Relaxed surfaces of BeGeN2 (I-42d)

Miller indices refer to the conventional cell with roughly a = 4.2 Å, c = 8.3 Å. A slab's termination, or an adsorbate's site, needn't be the most stable one. Unless it was free, the lattice is the bulk crystal's, which may come from another functional.

A (110) slab (8 Be, 8 Ge and 16 N atoms), relaxed in r2SCAN:
32
Lattice="5.1463 0 0 -1.7558 4.8375 0 0 0 24.3437" pbc="T T F"
N 0.08 1.824 6.987
N 1.661 4.129 7.015
Ge 4.966 0.065 7.183
Be 1.557 2.529 7.223
N 2.546 1.759 8.409
Be 0.828 4.836 8.392
Ge -0.87 2.419 8.455
N -0.811 4.261 8.502
N 1.737 4.268 9.904
Be 0.012 0.003 9.983
N -0.035 1.768 10.012
Ge 1.711 2.409 9.962
Be -0.858 2.411 11.43
N -0.901 4.183 11.377
Ge 0.842 4.828 11.427
N 2.609 1.847 11.485
N 0.036 1.847 12.859
Be 1.715 2.411 12.914
Ge -1.731 4.828 12.916
N 1.672 4.183 12.967
N 2.538 1.768 14.332
Be 2.586 0.003 14.361
Ge -0.862 2.409 14.382
N -0.836 4.268 14.44
N 1.762 4.261 15.842
N -0.028 1.759 15.935
Ge 1.703 2.419 15.889
Be -1.745 4.836 15.952
Be 4.13 2.529 17.12
Ge 2.393 0.065 17.161
N -0.912 4.129 17.329
N 2.654 1.824 17.357

A (102) slab (14 Be, 14 Ge and 28 N atoms), relaxed in r2SCAN:
56
Lattice="4.1772 0 0 0 11.8674 0 0 0 22.9065" pbc="T T F"
N 1.029 11.827 6.934
N 1.142 3.032 6.982
N 1.217 5.923 7.033
N 1.039 8.772 7.004
Ge 1.937 1.458 7.201
Be 1.933 4.519 7.243
Be 1.898 7.38 7.208
Ge 1.909 10.251 7.159
Ge 0.036 5.966 8.365
N 3.15 7.49 8.421
Be 0.001 8.878 8.424
N 3.213 1.415 8.502
Ge 0.019 3.005 8.468
N 3.094 4.457 8.481
N 3.24 10.395 8.458
Be 4.172 11.843 8.492
N 1.07 0.06 9.91
Be 2.086 1.497 10.013
N 1.139 2.968 9.973
Be 2.098 4.497 9.972
N 1.041 5.892 10.02
Ge 2.109 7.406 9.968
N 0.988 8.908 9.97
Ge 2.111 10.368 9.986
N 3.157 4.529 11.399
Be 0.032 5.979 11.436
Ge 0.022 0.014 11.455
N 3.083 1.51 11.453
Ge 0.022 3.006 11.451
N 3.228 7.443 11.453
Be 0.032 8.908 11.47
N 3.157 10.358 11.507
N 1.139 0.051 12.934
Be 2.086 1.522 12.894
Ge 2.111 4.519 12.921
N 0.988 5.979 12.936
Ge 2.109 7.481 12.939
N 1.041 8.995 12.887
Be 2.098 10.39 12.935
N 1.07 2.959 12.996
Ge 0.019 0.015 14.438
N 3.213 1.604 14.405
Be 4.172 3.044 14.414
N 3.24 4.492 14.448
N 3.094 10.43 14.426
Be 0.001 6.009 14.483
N 3.15 7.397 14.485
Ge 0.036 8.921 14.541
Ge 1.937 1.562 15.706
Ge 1.909 4.635 15.748
Be 1.898 7.507 15.699
Be 1.933 10.368 15.664
N 1.039 6.115 15.902
N 1.217 8.964 15.873
N 1.142 11.855 15.925
N 1.029 3.06 15.972

A (111) slab (16 Be, 16 Ge and 32 N atoms), relaxed in r2SCAN with the first 24 atoms held:
64
Lattice="5.9074 0 0 -2.9537 8.9312 0 0 0 24.7514" pbc="T T F"
N 3.007 4.501 10.434
N -0.053 4.466 10.534
Be -1.477 5.477 10.833
Ge 1.477 5.477 10.833
N 1.424 2.024 11.131
N 4.483 1.989 11.231
Be 0 3 11.53
Ge 2.954 3 11.53
N 0.053 8.478 11.828
N 2.901 8.443 11.928
Ge 1.477 0.523 12.226
Be 4.431 0.523 12.226
N -1.53 6.001 12.525
N 1.53 5.966 12.625
Ge 0 6.977 12.923
Be 2.954 6.977 12.923
N 0.053 3.524 13.222
N 2.901 3.489 13.322
Ge -1.477 4.5 13.62
Be 1.477 4.5 13.62
N 4.378 1.047 13.919
N 1.53 1.012 14.019
Ge 0 2.023 14.317
Be 2.954 2.023 14.317
N 1.569 7.939 7.031
N -1.557 7.979 7.023
Be 1.457 6.304 7.469
Ge 0.031 8.621 7.49
Be 2.943 8.652 7.503
N 0.033 5.486 7.644
N 2.826 5.449 7.837
Ge -1.521 6.369 7.949
N 4.379 3.029 8.372
N 1.554 2.996 8.633
Be 2.95 3.925 8.555
Ge 0.007 3.967 8.644
N 0.045 0.533 9.022
N 2.901 0.518 9.131
Be 1.472 1.499 9.365
Ge 4.433 1.546 9.387
N -1.428 6.927 9.834
N 1.412 7.031 9.882
Be -0.021 7.928 10.13
Ge 2.973 7.948 10.119
N 3.003 7.505 14.629
N -0.07 7.463 14.733
Be -1.462 8.487 14.985
Ge 1.445 8.486 15.033
N 1.415 5.031 15.346
N -1.416 4.96 15.449
Ge 2.96 5.994 15.725
Be 0.008 5.982 15.78
N 3.029 2.568 16.088
Be 4.424 3.434 16.135
N -0.061 2.507 16.183
Ge 1.499 3.533 16.419
N 4.517 0.048 16.841
N 1.469 0.158 16.828
Be 0.016 0.911 16.839
N 0.125 6.545 17.436
N 2.928 6.549 17.484
Ge -1.394 7.405 17.527
Be 1.504 7.402 17.505
Ge 3.045 1.171 17.552

A (112) slab (10 Be, 10 Ge and 20 N atoms), relaxed in r2SCAN with the first 14 atoms held:
40
Lattice="5.1463 0 0 0 5.9074 0 0 0 24.2231" pbc="T T F"
Be 0 0 10.017
Be 2.573 1.477 10.017
Ge 0 2.954 10.017
Ge 2.573 4.431 10.017
N 2.619 1.53 11.788
N 0.046 5.854 11.788
N 5.131 3.007 11.874
N 2.558 4.378 11.874
Ge 3.451 0 12.436
Ge 0.878 1.477 12.436
Be 3.451 2.954 12.436
Be 0.878 4.431 12.436
N 3.497 2.901 14.206
N 0.923 4.483 14.206
N 0.793 1.54 7.061
N 3.366 5.845 7.061
N 3.266 3.04 7.293
N 0.693 4.344 7.293
Be 1.605 2.942 7.449
Be 4.178 4.442 7.449
Ge 4.195 1.478 7.546
Ge 1.622 5.906 7.546
N 1.759 2.887 9.445
N 4.333 4.497 9.445
N 1.669 0.045 9.494
N 4.242 1.432 9.494
N 3.424 0.063 14.305
N 0.851 1.414 14.305
Ge 1.759 2.927 14.837
Ge 4.332 4.457 14.837
Be 1.74 0.011 14.874
Be 4.314 1.466 14.874
N 4.361 1.543 16.644
N 1.788 5.841 16.644
N 1.694 3.014 16.732
N 4.267 4.37 16.732
Be 0.008 2.955 16.925
Be 2.581 4.429 16.925
Ge 0.055 0.016 17.495
Ge 2.628 1.461 17.495
